Relaxed surfaces of Mg2BiN (R-3m)

Miller indices refer to the conventional cell with roughly a = 3.3 Å, c = 22.5 Å. A slab's termination, or an adsorbate's site, needn't be the most stable one. Unless it was free, the lattice is the bulk crystal's, which may come from another functional.

A (0001) slab (1 Bi, 2 Mg and 1 N atoms), relaxed in r2SCAN+rVV10 with the first atom held:
4
Lattice="3.2989 0 0 -1.6495 2.857 0 0 0 19.1546" pbc="T T F"
Mg 1.649 0.952 9.233
Mg 0 0 7.213
N 0 1.905 8.037
Bi 0 0 11.825

A (0001) slab with H added as an adsorbate (3 Bi, 1 H, 6 Mg and 3 N atoms), relaxed in r2SCAN+rVV10 with the first 3 atoms held:
13
Lattice="0 5.7139 0 -4.9484 2.857 0 0 0 19.1546" pbc="T T F"
Bi 0 0 6.08
Bi -1.649 2.857 6.08
Bi -3.299 5.714 6.08
Mg -1.65 0.953 8.642
Mg -3.3 3.81 8.796
Mg -0.001 3.81 8.796
N -3.351 1.935 9.863
N -1.65 4.703 9.862
N -4.898 4.791 9.862
Mg -0.123 0.071 10.758
Mg -1.65 2.717 10.757
Mg -3.178 5.784 10.757
H -1.645 0.95 12.061
